Relaxed structures: Fe2Pd7

One point defect at a time was put into Fe2Pd7: Pd vacancy (next to 4 Fe and 8 Pd); H interstitial. The perfect cell has 27 atoms. Its lattice was held, and the atoms relaxed.

Fe2Pd7 (Fmmm), spin-polarized, relaxed in PBEsol:
{"group": "Fmmm", "cell": {"a": 3.859, "b": 11.276, "c": 11.614}, "sites": [["Fe", "8i", 0, 0, 0.1624], ["Pd", "4b", 0, 0, 0.5], ["Pd", "8h", 0, 0.1652, 0], ["Pd", "16m", 0, 0.1586, 0.3299]]}

A neutral Pd vacancy (next to 4 Fe and 8 Pd) in Fe2Pd7 (Fmmm), 27-atom cell, spin-polarized, relaxed in PBEsol:
{"group": "Fmmm", "cell": {"a": 11.276, "b": 11.576, "c": 11.614}, "sites": [["Fe", "8i", 0, 0, 0.3382], ["Fe", "16m", 0, 0.1677, 0.1598], ["Pd", "8g", 0.1683, 0, 0.5], ["Pd", "8h", 0, 0.165, 0.5], ["Pd", "16n", 0.1507, 0, 0.165], ["Pd", "16o", 0.1603, 0.1645, 0], ["Pd", "32p", 0.1596, 0.1651, 0.3294]]}

A neutral Pd vacancy (next to 4 Fe and 8 Pd) in Fe2Pd7 (Fmmm), 27-atom cell, spin-polarized, relaxed in r2SCAN:
{"group": "Fmmm", "cell": {"a": 11.096, "b": 11.867, "c": 11.884}, "sites": [["Fe", "8i", 0, 0, 0.3412], ["Fe", "16m", 0, 0.168, 0.1563], ["Pd", "8g", 0.1678, 0, 0.5], ["Pd", "8h", 0, 0.1654, 0.5], ["Pd", "16n", 0.1482, 0, 0.1654], ["Pd", "16o", 0.1606, 0.164, 0], ["Pd", "32p", 0.1575, 0.165, 0.3281]]}

A neutral H interstitial in Fe2Pd7 (Fmmm), 27-atom cell, spin-polarized, relaxed in PBEsol:
28
Lattice="5.7881 5.638 0 -5.7881 5.638 0 0 -5.638 5.8069" pbc="T T T"
Pd 0 0.002 0.006
Pd -3.854 3.782 0.008
Pd 0 3.772 0
Pd 3.854 3.782 0.008
Pd -3.856 7.498 0.002
Pd 0 7.501 0.014
Pd 3.856 7.498 0.002
Fe -3.858 5.629 1.889
Fe 0 5.638 1.888
Fe 3.858 5.629 1.889
Pd 0 -1.8 1.971
Pd 0 1.793 1.957
Pd -1.934 3.856 1.971
Pd 1.934 3.856 1.971
Pd -1.928 7.422 1.973
Pd 1.928 7.422 1.973
Pd -1.932 -1.796 3.831
Pd 1.932 -1.796 3.831
Pd -1.949 1.79 3.829
Pd 1.949 1.79 3.829
Pd 0 3.887 3.835
Pd 0 7.423 3.834
Fe 0 -0.055 3.907
Fe -3.858 0.002 3.918
Fe 3.858 0.002 3.918
H 0 1.983 3.896
Pd -1.93 -0.006 5.806
Pd 1.93 -0.006 5.806

A neutral H interstitial in Fe2Pd7 (Fmmm), 27-atom cell, spin-polarized, relaxed in r2SCAN:
28
Lattice="5.9336 5.548 0 -5.9336 5.548 0 0 -5.548 5.942" pbc="T T T"
Pd 0 0.005 0.015
Pd -3.951 3.716 0.008
Pd 0 3.694 0.011
Pd 3.951 3.716 0.008
Pd -3.949 7.379 0.006
Pd 3.949 7.379 0.006
Fe -3.948 5.535 1.87
Fe 3.948 5.535 1.87
Fe 0 5.552 1.867
Pd 0 -1.746 2.035
Pd 0 1.728 2.032
Pd -1.985 3.819 2.035
Pd 1.985 3.819 2.035
Pd -1.973 7.276 2.034
Pd 1.973 7.276 2.034
Pd -1.982 -1.747 3.906
Pd 1.982 -1.747 3.906
Pd -1.993 1.729 3.902
Pd 1.993 1.729 3.902
H 0 2.027 3.95
Pd 0 3.867 3.907
Pd 0 7.272 3.908
Fe 0 -0.078 4.075
Fe -3.948 0.005 4.07
Fe 3.948 0.005 4.07
Pd -1.973 -0.01 5.941
Pd 1.973 -0.01 5.941
Pd 0 1.84 5.94
